Relaxed crystal structures

Sc2GeI2 (R-3m), relaxed in r2SCAN+rVV10:
{"group": "R-3m", "cell": {"a": 3.996, "c": 30.608}, "sites": [["Sc", "6c", 0, 0, 0.3808], ["Ge", "3a", 0, 0, 0], ["I", "6c", 0, 0, 0.2239]]}

GeSb2I2 (R-3m), relaxed in r2SCAN+rVV10:
{"group": "R-3m", "cell": {"a": 4.168, "c": 35.46}, "sites": [["Sb", "6c", 0, 0, 0.189], ["Ge", "3a", 0, 0, 0], ["I", "6c", 0, 0, 0.3833]]}

MgSb2I2 (R-3m), relaxed in r2SCAN+rVV10:
{"group": "R-3m", "cell": {"a": 4.126, "c": 36.105}, "sites": [["Sb", "6c", 0, 0, 0.1888], ["Mg", "3a", 0, 0, 0], ["I", "6c", 0, 0, 0.3799]]}

Bi2MgI2 (R-3m), relaxed in r2SCAN+rVV10:
{"group": "R-3m", "cell": {"a": 4.228, "c": 35.987}, "sites": [["Bi", "6c", 0, 0, 0.1908], ["Mg", "3a", 0, 0, 0], ["I", "6c", 0, 0, 0.3791]]}

Al2GeI2 (I-4m2), relaxed in r2SCAN+rVV10:
{"group": "I-4m2", "cell": {"a": 4.153, "c": 18.309}, "sites": [["Al", "4f", 0, 0.5, 0.0686], ["Ge", "2a", 0, 0, 0], ["I", "4e", 0, 0, 0.334]]}

Ga2GeI2 (I-4m2), relaxed in r2SCAN+rVV10:
{"group": "I-4m2", "cell": {"a": 4.172, "c": 18.054}, "sites": [["Ga", "4f", 0, 0.5, 0.0675], ["Ge", "2a", 0, 0, 0], ["I", "4e", 0, 0, 0.3336]]}

Ga2GeI2 (P3m1), relaxed in r2SCAN+rVV10:
{"group": "P3m1", "cell": {"a": 4.238, "c": 9.982}, "sites": [["I", "1a", 0, 0, 0], ["Ga", "1a", 0, 0, 0.2618], ["Ge", "1b", "1/3", "2/3", 0.2981], ["Ga", "1b", "1/3", "2/3", 0.5406], ["I", "1c", "2/3", "1/3", 0.6962]]}

Ga2SnI2 (I-4m2), relaxed in r2SCAN+rVV10:
{"group": "I-4m2", "cell": {"a": 4.431, "c": 17.696}, "sites": [["Ga", "4f", 0, 0.5, 0.0752], ["Sn", "2a", 0, 0, 0], ["I", "4e", 0, 0, 0.3287]]}

Al2SnI2 (I-4m2), relaxed in r2SCAN+rVV10:
{"group": "I-4m2", "cell": {"a": 4.397, "c": 18.111}, "sites": [["Al", "4f", 0, 0.5, 0.0767], ["Sn", "2a", 0, 0, 0], ["I", "4e", 0, 0, 0.3295]]}
